Relaxed structures from a DFT study of these cases:
- a Si dangling bond (backed by three Si) with added F near the interface of Si2N2O on Si(001)
- a Si dangling bond (backed by three Si) near the interface of Si2N2O on Si(001)

They can include metastable forms and reference structures, such as a clean host or a free molecule. Learned potentials proposed many of the starting structures, and made any amorphous part.

A periodic cell (FH8N50O25Si161, charge -1), relaxed in r2SCAN:
245
Lattice="11.5491 0 0 0 11.5491 0 -0.0578 0.2343 28.0609" pbc="T T T"
O 7.36 7.474 0.104
N 11.326 0.247 0.171
N 3.5 3.366 0.341
Si 9.488 3.929 0.718
Si 6.538 11.497 0.673
Si 1.382 0.353 0.897
Si 5.103 3.73 0.898
Si 5.895 7.64 0.867
Si 1.363 7.787 0.91
Si 9.699 0.116 0.989
Si 10.477 7.825 0.991
Si 2.076 4.049 1.134
Si 1.901 9.828 2.035
Si 5.82 1.843 2.063
Si 9.622 5.889 2.08
Si 5.964 9.655 2.09
Si 9.523 2.087 2.243
Si 5.586 5.726 2.187
Si 9.755 9.691 2.251
Si 1.676 2.115 2.404
Si 1.919 6.002 2.368
Si 3.829 1.964 3.448
Si 7.643 5.836 3.449
Si 3.905 9.775 3.365
Si 7.608 2.027 3.561
Si 11.471 5.802 3.604
Si 7.782 9.634 3.564
Si 0.093 9.776 3.611
Si 11.36 2.085 3.726
Si 3.827 5.952 3.69
Si 3.864 0.093 4.83
Si 7.673 0.072 4.867
Si 3.834 3.904 4.867
Si 7.667 3.956 4.894
Si 7.682 7.727 4.921
Si 11.534 7.798 4.919
Si 3.866 7.92 4.917
Si 11.512 0.119 4.988
Si 11.473 3.977 5.057
Si 1.967 0.177 6.208
Si 5.758 0.081 6.251
Si 9.547 0.131 6.272
Si 1.931 3.941 6.273
Si 5.741 3.957 6.252
Si 9.533 3.974 6.338
Si 1.922 7.833 6.275
Si 5.766 7.816 6.308
Si 9.606 7.79 6.302
Si 1.96 9.828 7.546
Si 1.92 2.034 7.646
Si 5.76 2.026 7.609
Si 1.937 5.869 7.617
Si 5.733 5.855 7.649
Si 9.518 9.774 7.603
Si 9.581 2.028 7.664
Si 9.587 5.873 7.693
Si 5.756 9.738 7.67
Si -0.014 10.001 8.774
Si -0.019 1.994 8.992
Si 3.844 2.04 8.993
Si 7.656 2.02 9.016
Si 0.008 5.691 8.952
Si 3.817 5.825 9.026
Si 7.651 5.837 9.036
Si 3.813 9.736 9.02
Si 7.66 9.733 9.056
F 0.101 8.555 9.503
Si 3.801 7.763 10.342
Si 3.834 0.142 10.368
Si 7.656 0.128 10.409
Si 11.526 0.128 10.374
Si -0.005 3.878 10.42
Si 3.813 3.906 10.434
Si 7.663 3.904 10.431
Si 7.653 7.767 10.367
Si 0.002 6.707 11.018
Si 1.911 0.155 11.725
Si 5.716 7.721 11.704
Si 9.569 7.683 11.704
Si 9.608 11.645 11.731
Si 5.725 0.128 11.78
Si 1.892 3.897 11.835
Si 5.732 3.886 11.804
Si 9.613 3.895 11.78
Si 1.961 7.7 11.778
Si 9.629 9.643 12.951
Si 1.903 9.724 12.953
Si 5.698 9.668 12.991
Si 5.745 5.811 13.139
Si 9.532 5.831 13.122
Si 9.647 1.974 13.182
Si 1.964 5.832 13.187
Si 1.897 1.985 13.265
Si 5.72 2.01 13.267
Si 7.672 9.531 14.213
Si 3.772 9.685 14.344
Si 0.002 9.814 14.288
Si 11.49 5.977 14.394
Si 7.731 1.926 14.545
Si 7.644 5.742 14.534
Si 3.884 5.761 14.575
Si 3.789 1.975 14.724
Si 11.516 2.034 14.692
Si 7.654 11.354 15.605
Si 3.787 7.792 15.735
Si -0.021 7.981 15.674
Si 7.589 7.738 15.751
Si 7.803 3.858 15.943
Si -0.002 4.182 15.865
Si 3.803 11.432 15.917
Si 11.437 11.488 15.944
Si 3.821 3.976 16.127
Si 9.556 8.214 16.913
Si 5.844 10.685 16.913
Si 1.857 7.862 17.083
Si 5.651 8.182 17.08
Si 9.366 11.112 17.173
Si 5.89 3.64 17.254
Si 9.736 4.402 17.34
Si 1.799 4.635 17.335
Si 1.828 11.103 17.256
O 9.287 1.002 18.013
N 1.691 6.299 18.04
N 1.907 9.444 17.986
N 9.104 9.584 18.067
N 6.081 2.179 18.306
H 10.083 3.349 18.32
O 1.49 3.509 18.515
Si 9.767 6.573 18.469
O 5.32 7.265 18.451
N 1.938 0.661 18.607
N 6.308 4.682 18.646
Si 6.161 0.485 18.742
N 8.261 7.147 19.109
Si 1.73 2.202 19.427
Si 5.505 5.972 19.433
Si 8.852 1.453 19.496
Si 6.642 3.259 19.532
Si 8.301 8.843 19.486
N 4.86 11.207 19.624
Si 3.319 0.341 19.714
Si 1.115 6.553 19.685
N 11.02 7.044 19.654
Si 1.655 9.454 19.685
N 7.508 0.466 19.891
H 7.923 6.668 19.938
O 6.818 9.379 19.947
N 3.374 2.049 19.978
N 8.242 3.009 19.989
N 4.107 5.136 20.011
O 0.077 9.657 20.033
N 2.105 7.911 20.348
O 10.127 1.164 20.457
N 2.515 10.629 20.609
Si 4.117 3.412 20.675
Si 10.847 8.402 20.726
N 1.334 5.314 20.794
O 6.271 6.469 20.846
Si 5.514 10.007 20.759
N 0.81 2.483 20.949
O 5.709 3.125 20.874
N 9.228 8.785 20.956
Si 2.995 5.472 21.252
N 4.726 8.588 21.444
Si 7.498 0.332 21.604
Si 10.849 2.064 21.601
Si 8.436 3.262 21.699
O 10.048 3.493 21.8
Si 1.337 3.901 21.789
Si 3.073 8.129 21.813
N 3.053 3.877 21.886
N 6.031 11.13 22.003
H 7.698 4.436 22.144
Si 5.908 7.452 22.114
O -0.019 8.207 22.194
Si 2.418 10.779 22.28
N 8.719 10.977 22.351
N 8.038 1.769 22.505
N 3.049 6.582 22.527
Si 8.685 9.293 22.492
O 3.61 11.732 22.719
N 7.164 8.483 22.756
O 1.072 11.422 22.85
N 2.592 9.262 22.993
Si 5.129 0.324 23.222
N 10.752 1.421 23.226
Si 9.138 0.716 23.421
N 5.168 2.036 23.39
H 6.046 2.535 23.417
N 0.803 4.26 23.442
N 5.378 6.39 23.472
H 6.771 8.837 23.629
Si 11.101 8.082 23.752
Si 0.812 1.084 23.898
O 7.947 6.074 23.861
N 10.534 6.504 23.933
N 9.732 9.127 23.928
N 2.2 2.122 23.966
Si 3.772 5.977 23.999
Si 3.874 2.61 24.306
N 3.492 4.317 24.448
Si 11.316 5.107 24.426
Si 6.528 5.968 24.61
Si 2.197 9.368 24.647
Si 1.887 3.676 24.671
Si 9.21 5.951 24.819
N 5.394 11.357 24.82
N 0.878 8.229 24.853
N 8.514 11.569 24.915
N 9.869 4.359 25.013
H 1.793 10.706 24.955
H 5.209 10.412 25.128
O 6.558 4.46 25.204
Si 9.202 10.039 25.292
N 3.206 6.79 25.415
O 0.565 0.716 25.461
O 3.461 9.302 25.738
O 6.437 7.102 25.782
N 0.661 5.548 25.877
Si 1.509 6.994 25.882
N 4.124 2.083 25.975
Si 5.409 0.975 26.075
N 6.854 1.959 26.148
O 8.07 9.194 26.114
O 8.923 6.692 26.238
N 9.787 1.748 26.32
N 1.621 3.25 26.336
O 10.409 10.498 26.291
Si 8.251 0.988 26.374
Si 9.755 3.443 26.445
Si 10.972 0.487 26.55
Si 6.869 3.631 26.591
Si 7.701 7.704 26.608
Si 3.552 7.95 26.654
Si 2.937 2.452 27.146
Si 0.789 4.434 27.259
N 8.361 3.894 27.36
N 1.991 7.684 27.395
O 5.772 4.277 27.548
O 5.446 11.65 27.456
H 10.018 8.199 27.639
N 10.779 3.996 27.693
O 4.723 8.031 27.727
O 2.407 1.031 27.79
N 8.14 0.297 28.005

A periodic cell (FH8N50O25Si161, net moment 1 μB), relaxed in r2SCAN:
245
Lattice="11.5491 0 0 0 11.5491 0 -0.0578 0.2343 28.0609" pbc="T T T"
O 7.36 7.474 0.101
N 11.323 0.241 0.168
N 3.497 3.352 0.343
Si 9.485 3.923 0.71
Si 6.537 11.492 0.669
Si 1.379 0.346 0.891
Si 5.1 3.72 0.896
Si 5.895 7.636 0.86
Si 1.362 7.781 0.902
Si 9.697 0.11 0.984
Si 10.477 7.821 0.983
Si 2.074 4.04 1.13
Si 1.899 9.821 2.03
Si 5.819 1.836 2.07
Si 9.621 5.884 2.068
Si 5.964 9.651 2.089
Si 9.523 2.079 2.239
Si 5.587 5.718 2.174
Si 9.753 9.685 2.245
Si 1.674 2.105 2.401
Si 1.919 5.997 2.359
Si 3.823 1.952 3.449
Si 7.641 5.833 3.43
Si 3.903 9.772 3.36
Si 7.613 2.017 3.565
Si 11.469 5.792 3.588
Si 7.784 9.632 3.561
Si 0.092 9.764 3.604
Si 11.358 2.067 3.724
Si 3.828 5.947 3.675
Si 3.861 0.082 4.837
Si 7.679 0.062 4.877
Si 3.837 3.902 4.853
Si 7.664 3.959 4.88
Si 7.678 7.718 4.907
Si 11.531 7.783 4.906
Si 3.869 7.913 4.903
Si 11.512 0.101 4.989
Si 11.473 3.967 5.041
Si 1.958 0.15 6.221
Si 5.741 3.95 6.24
Si 5.757 0.073 6.252
Si 9.561 0.103 6.289
Si 1.932 3.931 6.255
Si 9.533 3.963 6.322
Si 1.923 7.812 6.256
Si 5.766 7.814 6.298
Si 9.603 7.767 6.287
Si 1.927 2.034 7.635
Si 5.759 2.021 7.601
Si 5.733 5.85 7.631
Si 1.952 5.856 7.607
Si 9.509 9.723 7.612
Si 1.96 9.781 7.552
Si 9.572 2.028 7.656
Si 9.573 5.86 7.687
Si 5.75 9.73 7.668
Si 11.521 10.184 8.694
Si 3.847 2.033 8.987
Si 7.651 2.018 9.01
Si 11.529 2.095 8.966
Si 0.011 5.755 8.951
Si 3.826 5.817 9.018
Si 7.642 5.829 9.028
Si 3.812 9.726 9.026
Si 7.653 9.726 9.059
F 0.138 8.858 9.859
Si 3.811 7.748 10.337
Si 3.834 0.138 10.364
Si 7.652 0.127 10.404
Si 11.522 0.253 10.364
Si -0.003 3.924 10.431
Si 3.82 3.902 10.424
Si 7.658 3.903 10.422
Si 7.641 7.755 10.359
Si 0.01 7.294 10.647
Si 9.607 0.105 11.718
Si 1.91 0.152 11.714
Si 5.716 7.722 11.712
Si 9.542 7.661 11.732
Si 5.723 0.129 11.774
Si 1.905 3.878 11.832
Si 5.734 3.877 11.802
Si 9.603 3.883 11.779
Si 1.994 7.656 11.82
Si 9.634 9.65 12.948
Si 1.893 9.72 12.952
Si 5.694 9.675 12.986
Si 5.749 5.806 13.13
Si 9.545 5.803 13.138
Si 9.652 1.965 13.188
Si 1.962 5.789 13.214
Si 1.892 1.969 13.27
Si 5.72 2.005 13.264
Si 7.669 9.539 14.207
Si 3.769 9.692 14.339
Si -0.001 9.812 14.292
Si 11.494 5.967 14.424
Si 7.73 1.931 14.542
Si 7.651 5.751 14.527
Si 3.889 5.77 14.574
Si 3.792 1.976 14.722
Si 11.516 2.026 14.699
Si 7.659 11.359 15.603
Si 7.596 7.749 15.746
Si 3.781 7.801 15.732
Si -0.021 7.984 15.68
Si 7.814 3.862 15.94
Si -0.001 4.166 15.878
Si 3.799 11.434 15.917
Si 11.438 11.484 15.95
Si 3.815 3.977 16.125
Si 9.557 8.213 16.919
Si 5.846 10.689 16.907
Si 1.858 7.862 17.091
Si 5.651 8.181 17.076
Si 9.366 11.112 17.176
Si 5.893 3.649 17.252
Si 9.736 4.402 17.348
Si 1.8 4.637 17.343
Si 1.829 11.102 17.262
O 9.287 1.003 18.008
N 1.688 6.3 18.038
N 1.907 9.443 17.985
N 9.104 9.583 18.063
N 6.084 2.184 18.29
H 10.082 3.342 18.318
O 5.319 7.261 18.439
O 1.491 3.505 18.511
Si 9.768 6.573 18.475
N 1.935 0.659 18.606
N 6.31 4.686 18.64
Si 6.159 0.488 18.739
N 8.258 7.147 19.1
Si 1.729 2.2 19.43
Si 5.502 5.972 19.432
Si 8.853 1.453 19.494
Si 6.644 3.259 19.526
Si 8.299 8.842 19.487
N 4.858 11.205 19.613
Si 3.318 0.339 19.715
Si 1.113 6.553 19.691
N 11.019 7.042 19.653
Si 1.653 9.452 19.688
N 7.505 0.468 19.883
H 7.912 6.667 19.925
O 6.814 9.38 19.935
N 3.375 2.047 19.972
N 8.244 3.01 19.98
N 4.106 5.133 20.005
O 0.073 9.654 20.026
N 2.104 7.909 20.345
O 10.129 1.162 20.449
N 2.514 10.627 20.607
Si 4.117 3.408 20.673
Si 10.845 8.402 20.727
N 1.335 5.309 20.79
O 6.271 6.471 20.838
Si 5.513 10.005 20.756
N 0.81 2.481 20.946
O 5.71 3.121 20.863
N 9.225 8.782 20.953
Si 2.995 5.469 21.25
N 4.725 8.585 21.437
Si 7.496 0.332 21.6
Si 10.848 2.061 21.598
Si 8.437 3.263 21.695
O 10.049 3.491 21.792
Si 1.337 3.897 21.791
Si 3.073 8.127 21.813
N 3.054 3.874 21.882
N 6.028 11.131 21.994
H 7.698 4.437 22.136
Si 5.907 7.45 22.113
O -0.019 8.207 22.191
Si 2.417 10.777 22.28
N 8.717 10.975 22.344
N 8.038 1.768 22.497
N 3.048 6.579 22.524
Si 8.682 9.292 22.492
O 3.609 11.733 22.711
N 7.16 8.484 22.751
O 1.069 11.419 22.846
N 2.594 9.26 22.991
Si 5.128 0.324 23.218
N 10.751 1.419 23.221
Si 9.137 0.714 23.417
N 5.167 2.035 23.384
H 6.046 2.532 23.423
N 0.802 4.257 23.439
N 5.377 6.386 23.467
H 6.765 8.84 23.623
Si 11.1 8.08 23.751
Si 0.811 1.081 23.895
O 7.945 6.072 23.858
N 10.533 6.501 23.93
N 9.731 9.125 23.924
N 2.198 2.12 23.962
Si 3.772 5.973 23.997
Si 3.872 2.607 24.302
N 3.491 4.314 24.444
Si 11.315 5.105 24.422
Si 6.527 5.965 24.607
Si 2.197 9.366 24.646
Si 1.885 3.673 24.669
Si 9.208 5.948 24.815
N 5.393 11.353 24.815
N 0.878 8.226 24.851
N 8.513 11.566 24.909
N 9.867 4.356 25.009
H 1.792 10.705 24.951
H 5.207 10.407 25.121
O 6.556 4.457 25.201
Si 9.2 10.035 25.288
N 3.207 6.787 25.412
O 0.563 0.713 25.457
O 3.46 9.3 25.737
O 6.434 7.098 25.78
N 0.663 5.543 25.873
Si 1.51 6.99 25.877
N 4.121 2.077 25.97
Si 5.407 0.97 26.07
N 6.852 1.953 26.143
O 8.067 9.191 26.11
O 8.921 6.689 26.235
N 9.785 1.743 26.318
N 1.62 3.243 26.334
O 10.406 10.494 26.289
Si 8.249 0.984 26.368
Si 9.753 3.438 26.439
Si 10.97 0.483 26.545
Si 6.867 3.624 26.586
Si 7.699 7.701 26.603
Si 3.553 7.948 26.65
Si 2.935 2.442 27.142
Si 0.787 4.428 27.254
N 8.359 3.889 27.356
N 1.991 7.679 27.392
O 5.769 4.261 27.547
O 5.442 11.649 27.456
H 10.014 8.199 27.633
N 10.778 3.99 27.689
O 4.721 8.032 27.726
O 2.405 1.022 27.788
N 8.138 0.292 28.002

A periodic cell (FH8N50O25Si161, charge +1), relaxed in r2SCAN:
245
Lattice="11.5491 0 0 0 11.5491 0 -0.0578 0.2343 28.0609" pbc="T T T"
O 7.367 7.473 0.102
N 11.332 0.232 0.167
N 3.508 3.333 0.361
Si 9.494 3.914 0.711
Si 6.552 11.482 0.662
Si 1.387 0.336 0.887
Si 5.111 3.702 0.909
Si 5.903 7.63 0.859
Si 1.373 7.771 0.905
Si 9.707 0.099 0.977
Si 10.487 7.81 0.984
Si 2.082 4.026 1.136
Si 1.91 9.812 2.031
Si 5.841 1.81 2.082
Si 9.632 5.873 2.069
Si 5.979 9.646 2.088
Si 9.534 2.064 2.239
Si 5.602 5.709 2.174
Si 9.768 9.676 2.243
Si 1.683 2.088 2.407
Si 1.934 5.984 2.36
Si 3.838 1.91 3.445
Si 7.658 5.817 3.437
Si 3.918 9.763 3.358
Si 7.639 1.993 3.584
Si 11.484 5.776 3.586
Si 7.8 9.622 3.562
Si 0.105 9.752 3.605
Si 11.364 2.042 3.731
Si 3.845 5.928 3.674
Si 3.879 3.865 4.823
Si 3.854 0.055 4.859
Si 7.694 3.943 4.889
Si 7.698 7.707 4.902
Si 0.002 7.768 4.899
Si 3.899 7.903 4.887
Si 7.712 11.584 4.903
Si 11.517 0.077 5.003
Si 11.489 3.948 5.035
Si 5.771 0.071 6.245
Si 1.974 3.851 6.198
Si 5.767 3.944 6.238
Si 1.957 7.787 6.231
Si 1.949 0.092 6.257
Si 9.56 3.947 6.337
Si 5.789 7.809 6.291
Si 9.624 7.754 6.281
Si 9.586 11.6 6.336
Si 2.055 5.784 7.495
Si 1.935 2 7.638
Si 5.771 2.018 7.599
Si 5.781 5.851 7.631
Si 1.948 9.716 7.599
Si 9.587 2.004 7.664
Si 9.628 5.862 7.689
Si 5.778 9.733 7.652
Si 9.578 9.668 7.68
Si 0.15 5.729 8.836
Si -0.013 2.021 8.988
Si 3.856 2.029 8.982
Si 7.66 2.022 9.009
Si 3.859 5.809 8.995
Si 7.686 5.848 9.048
Si 3.843 9.73 9.008
Si 0.024 9.757 8.953
Si 7.659 9.739 9.065
Si 0.391 7.717 10.025
Si 3.795 7.757 10.3
Si -0.002 0.116 10.363
Si 3.841 0.137 10.36
Si 7.649 0.139 10.407
Si 0.012 3.928 10.392
Si 3.823 3.907 10.41
Si 7.655 3.912 10.418
Si 7.475 7.789 10.371
F 10.399 7.339 10.781
Si 9.61 0.145 11.707
Si 1.922 0.183 11.722
Si 5.609 7.722 11.741
Si 1.946 7.77 11.729
Si 5.721 0.137 11.777
Si 1.9 3.899 11.811
Si 5.727 3.882 11.798
Si 9.604 3.931 11.758
Si 9.156 7.756 11.959
Si 5.666 9.687 12.992
Si 9.632 9.739 12.989
Si 1.9 9.769 12.958
Si 5.7 5.801 13.139
Si 1.884 5.861 13.12
Si 9.66 2.009 13.176
Si 9.467 5.808 13.194
Si 1.888 2.007 13.27
Si 5.712 2.013 13.265
Si 7.632 9.525 14.222
Si 0.011 9.831 14.309
Si 11.459 6.006 14.408
Si 3.758 9.709 14.359
Si 7.729 1.933 14.527
Si 3.808 5.8 14.531
Si 7.582 5.729 14.568
Si 3.781 1.992 14.72
Si 11.512 2.051 14.697
Si 7.644 11.363 15.604
Si 3.761 7.809 15.732
Si -0.033 8.002 15.689
Si 7.576 7.742 15.766
Si -0.014 4.196 15.862
Si 3.783 11.452 15.926
Si 7.794 3.84 15.959
Si 11.43 11.509 15.956
Si 3.785 4.002 16.105
Si 9.545 8.219 16.925
Si 5.829 10.7 16.913
Si 1.845 7.871 17.099
Si 5.629 8.187 17.084
Si 9.354 11.118 17.177
Si 5.868 3.655 17.257
Si 9.726 4.409 17.345
Si 1.785 4.649 17.343
Si 1.816 11.112 17.273
O 9.268 1.011 17.999
N 1.677 6.309 18.038
N 1.895 9.451 17.987
N 9.093 9.589 18.058
N 6.059 2.191 18.291
H 10.096 3.34 18.297
O 5.302 7.269 18.441
O 1.476 3.507 18.497
Si 9.762 6.577 18.481
N 1.922 0.666 18.612
N 6.295 4.694 18.633
Si 6.146 0.498 18.748
N 8.249 7.153 19.094
Si 1.72 2.21 19.43
Si 5.489 5.978 19.436
Si 8.844 1.461 19.491
Si 6.634 3.268 19.524
Si 8.29 8.847 19.491
N 4.848 11.209 19.614
Si 3.308 0.346 19.722
Si 1.107 6.557 19.698
N 11.012 7.044 19.654
Si 1.644 9.457 19.695
N 7.497 0.476 19.88
H 7.896 6.672 19.917
O 6.805 9.385 19.927
N 3.368 2.055 19.966
N 8.237 3.02 19.972
N 4.095 5.137 20.003
O 0.063 9.655 20.023
N 2.098 7.913 20.346
O 10.125 1.17 20.439
N 2.507 10.632 20.61
Si 4.111 3.413 20.675
Si 10.838 8.404 20.73
N 1.329 5.311 20.792
O 6.267 6.474 20.836
Si 5.506 10.007 20.758
N 0.805 2.486 20.944
O 5.705 3.13 20.863
N 9.218 8.783 20.952
Si 2.99 5.471 21.254
N 4.722 8.586 21.436
Si 7.493 0.334 21.599
Si 10.842 2.065 21.594
Si 8.432 3.268 21.691
O 10.044 3.496 21.785
Si 1.333 3.899 21.795
Si 3.071 8.129 21.817
N 3.049 3.876 21.884
N 6.026 11.132 21.992
H 7.692 4.442 22.133
Si 5.904 7.451 22.115
O -0.023 8.206 22.191
Si 2.416 10.779 22.285
N 8.716 10.977 22.34
N 8.038 1.77 22.491
N 3.047 6.581 22.526
Si 8.679 9.294 22.493
O 3.61 11.736 22.706
N 7.157 8.486 22.75
O 1.067 11.42 22.848
N 2.593 9.262 22.994
Si 5.127 0.324 23.219
N 10.75 1.423 23.217
Si 9.138 0.716 23.412
N 5.169 2.035 23.383
H 6.049 2.531 23.423
N 0.802 4.255 23.443
N 5.378 6.386 23.468
H 6.76 8.844 23.621
Si 11.1 8.078 23.753
Si 0.812 1.085 23.893
O 7.945 6.071 23.86
N 10.535 6.5 23.933
N 9.73 9.124 23.922
N 2.201 2.121 23.962
Si 3.773 5.973 23.998
Si 3.876 2.607 24.303
N 3.494 4.314 24.446
Si 11.316 5.103 24.426
Si 6.527 5.966 24.611
Si 1.889 3.674 24.672
Si 2.197 9.366 24.651
Si 9.209 5.947 24.817
N 5.395 11.351 24.814
N 0.879 8.224 24.852
N 8.518 11.566 24.906
N 9.869 4.355 25.013
H 1.791 10.705 24.956
H 5.209 10.405 25.12
O 6.557 4.46 25.213
Si 9.203 10.035 25.286
N 3.209 6.786 25.414
O 0.567 0.717 25.456
O 3.461 9.3 25.742
O 6.434 7.103 25.781
N 0.668 5.538 25.877
Si 1.512 6.987 25.878
N 4.129 2.076 25.971
Si 5.414 0.967 26.069
N 6.859 1.95 26.145
O 8.072 9.193 26.113
O 8.921 6.688 26.237
N 9.792 1.741 26.323
N 1.632 3.241 26.34
O 10.412 10.492 26.287
Si 8.257 0.981 26.365
Si 9.759 3.436 26.441
Si 10.977 0.479 26.542
Si 6.874 3.62 26.59
Si 7.702 7.703 26.601
Si 3.556 7.945 26.652
Si 2.945 2.434 27.144
Si 0.796 4.423 27.257
N 8.366 3.883 27.362
N 1.994 7.675 27.395
O 5.45 11.647 27.457
O 5.778 4.245 27.562
H 10.03 8.186 27.633
N 10.787 3.984 27.693
O 4.721 8.026 27.736
O 2.414 1.013 27.789
N 8.149 0.282 28

A periodic cell (FH8N50O25Si161, charge +1), relaxed in r2SCAN:
245
Lattice="11.5491 0 0 0 11.5491 0 -0.0578 0.2343 28.0609" pbc="T T T"
O 7.36 7.478 0.105
N 11.322 0.24 0.17
N 3.498 3.352 0.35
Si 9.483 3.925 0.705
Si 6.537 11.494 0.665
Si 1.376 0.349 0.889
Si 5.098 3.722 0.899
Si 5.894 7.641 0.858
Si 1.363 7.783 0.899
Si 9.696 0.112 0.98
Si 10.475 7.825 0.982
Si 2.072 4.043 1.126
Si 1.898 9.825 2.029
Si 5.817 1.837 2.075
Si 9.616 5.888 2.064
Si 5.964 9.656 2.091
Si 9.52 2.082 2.238
Si 5.582 5.727 2.175
Si 9.754 9.69 2.245
Si 1.671 2.11 2.4
Si 1.919 5.999 2.356
Si 7.639 5.837 3.432
Si 3.899 9.777 3.365
Si 3.818 1.953 3.453
Si 7.613 2.02 3.569
Si 11.468 5.794 3.581
Si 7.785 9.637 3.563
Si 0.093 9.77 3.603
Si 11.355 2.075 3.723
Si 3.825 5.953 3.677
Si 3.854 0.085 4.846
Si 7.676 0.065 4.881
Si 3.837 3.907 4.85
Si 7.662 3.963 4.88
Si 7.676 7.722 4.905
Si 11.531 7.786 4.896
Si 3.868 7.918 4.906
Si 11.511 0.107 4.984
Si 11.472 3.974 5.038
Si 1.949 0.154 6.23
Si 1.932 3.935 6.248
Si 5.74 3.95 6.239
Si 5.755 0.072 6.257
Si 9.561 0.116 6.285
Si 9.531 3.973 6.316
Si 1.916 7.811 6.252
Si 5.765 7.811 6.298
Si 9.608 7.771 6.279
Si 1.933 2.047 7.637
Si 5.759 2.023 7.602
Si 5.732 5.847 7.63
Si 1.958 5.858 7.606
Si 9.511 9.733 7.613
Si 1.957 9.777 7.563
Si 9.565 2.043 7.653
Si 9.565 5.868 7.686
Si 5.755 9.725 7.669
Si 11.523 10.154 8.722
Si 0.008 5.764 8.942
Si 3.849 2.034 8.991
Si 7.65 2.017 9.012
Si 11.527 2.12 8.961
Si 3.828 5.812 9.019
Si 7.638 5.828 9.031
Si 3.817 9.723 9.035
Si 7.653 9.73 9.071
F 0.086 8.885 9.919
Si 3.814 7.739 10.338
Si 3.84 0.137 10.365
Si 7.651 0.131 10.408
Si 11.525 0.271 10.35
Si -0.008 3.929 10.435
Si 3.82 3.902 10.427
Si 7.655 3.9 10.422
Si 7.639 7.75 10.361
Si 0.008 7.288 10.653
Si 1.913 0.141 11.71
Si 9.537 7.633 11.745
Si 5.715 7.718 11.719
Si 9.609 11.641 11.713
Si 5.724 0.125 11.781
Si 1.906 3.868 11.836
Si 5.733 3.873 11.807
Si 9.597 3.87 11.784
Si 1.995 7.641 11.825
Si 9.642 9.636 12.946
Si 1.887 9.711 12.953
Si 5.695 9.67 12.99
Si 5.749 5.801 13.135
Si 9.656 1.951 13.192
Si 1.961 5.777 13.224
Si 9.542 5.781 13.153
Si 1.888 1.959 13.274
Si 5.72 2 13.269
Si 7.671 9.526 14.204
Si 3.769 9.683 14.338
Si -0.001 9.804 14.298
Si 11.493 5.957 14.433
Si 7.732 1.918 14.543
Si 7.648 5.738 14.535
Si 3.89 5.761 14.578
Si 3.79 1.966 14.722
Si 11.516 2.016 14.706
Si 7.663 11.345 15.602
Si 7.598 7.739 15.748
Si 3.78 7.793 15.733
Si -0.021 7.976 15.685
Si 7.816 3.848 15.946
Si -0.002 4.157 15.885
Si 3.797 11.422 15.916
Si 11.438 11.475 15.955
Si 3.813 3.966 16.127
Si 9.557 8.203 16.924
Si 5.847 10.678 16.906
Si 1.858 7.854 17.096
Si 5.651 8.171 17.077
Si 9.366 11.102 17.181
Si 5.892 3.638 17.256
Si 1.829 11.093 17.267
Si 9.736 4.391 17.357
Si 1.8 4.629 17.35
O 9.285 0.995 18.005
N 1.688 6.292 18.038
N 1.907 9.434 17.985
N 9.103 9.573 18.061
N 6.083 2.174 18.288
H 10.088 3.326 18.319
O 5.319 7.251 18.435
O 1.49 3.495 18.511
Si 9.769 6.564 18.483
N 1.936 0.653 18.604
N 6.307 4.677 18.638
Si 6.16 0.48 18.741
N 8.257 7.139 19.1
Si 1.729 2.192 19.434
Si 5.5 5.963 19.435
Si 8.854 1.446 19.494
Si 6.644 3.25 19.527
Si 8.297 8.834 19.491
N 4.859 11.196 19.608
Si 3.32 0.332 19.716
Si 1.114 6.547 19.696
N 11.019 7.036 19.655
Si 1.652 9.446 19.691
N 7.506 0.46 19.882
H 7.907 6.66 19.925
O 6.812 9.373 19.93
N 3.376 2.039 19.971
N 8.245 3.004 19.977
N 4.105 5.125 20.005
O 0.072 9.647 20.021
N 2.103 7.903 20.345
O 10.131 1.155 20.447
N 2.515 10.622 20.606
Si 4.117 3.4 20.675
Si 10.845 8.398 20.729
N 1.336 5.301 20.791
O 6.271 6.463 20.838
Si 5.512 9.997 20.756
N 0.811 2.473 20.948
O 5.71 3.112 20.863
N 9.225 8.777 20.953
Si 2.996 5.461 21.253
N 4.725 8.577 21.435
Si 7.495 0.326 21.6
Si 10.848 2.054 21.597
Si 8.438 3.259 21.693
O 10.051 3.485 21.789
Si 1.337 3.89 21.793
Si 3.074 8.121 21.815
N 3.054 3.866 21.884
N 6.026 11.125 21.992
H 7.7 4.436 22.131
Si 5.907 7.443 22.113
O -0.019 8.205 22.192
Si 2.417 10.773 22.28
N 8.716 10.97 22.345
N 8.039 1.763 22.494
N 3.047 6.573 22.525
Si 8.681 9.287 22.493
N 7.159 8.48 22.749
O 3.609 11.732 22.707
O 1.069 11.414 22.846
N 2.596 9.256 22.991
Si 5.126 0.319 23.218
N 10.751 1.415 23.222
Si 9.137 0.71 23.415
N 5.168 2.03 23.386
H 6.048 2.527 23.423
N 0.801 4.253 23.44
N 5.376 6.384 23.47
H 6.758 8.844 23.615
Si 11.1 8.078 23.752
Si 0.811 1.076 23.895
O 7.944 6.071 23.864
N 10.533 6.5 23.931
N 9.73 9.122 23.926
N 2.198 2.115 23.964
Si 3.771 5.969 23.998
Si 3.873 2.604 24.3
N 3.49 4.31 24.446
Si 11.314 5.103 24.421
Si 6.524 5.963 24.611
Si 2.198 9.365 24.646
Si 1.886 3.669 24.668
Si 9.208 5.949 24.819
N 5.392 11.35 24.816
N 0.878 8.226 24.852
N 8.514 11.564 24.91
N 9.867 4.355 25.011
H 1.797 10.705 24.951
H 5.208 10.403 25.122
O 6.551 4.455 25.206
Si 9.198 10.033 25.289
N 3.206 6.783 25.416
O 0.563 0.709 25.459
O 3.461 9.298 25.737
O 6.43 7.095 25.788
N 0.659 5.544 25.875
Si 1.508 6.989 25.876
N 4.123 2.077 25.972
Si 5.406 0.968 26.069
N 6.851 1.951 26.148
O 8.065 9.191 26.113
O 8.921 6.69 26.24
N 9.785 1.741 26.323
N 1.62 3.243 26.337
O 10.402 10.492 26.295
Si 8.249 0.982 26.365
Si 9.753 3.437 26.439
Si 10.969 0.479 26.544
Si 6.866 3.623 26.587
Si 7.697 7.701 26.604
Si 3.553 7.947 26.649
Si 2.936 2.442 27.141
Si 0.785 4.429 27.25
N 8.359 3.887 27.358
N 1.989 7.681 27.393
O 5.439 11.649 27.459
O 5.775 4.262 27.558
H 10.014 8.205 27.633
N 10.778 3.988 27.693
O 4.716 8.036 27.733
O 2.407 1.024 27.794
N 8.137 0.292 28.006
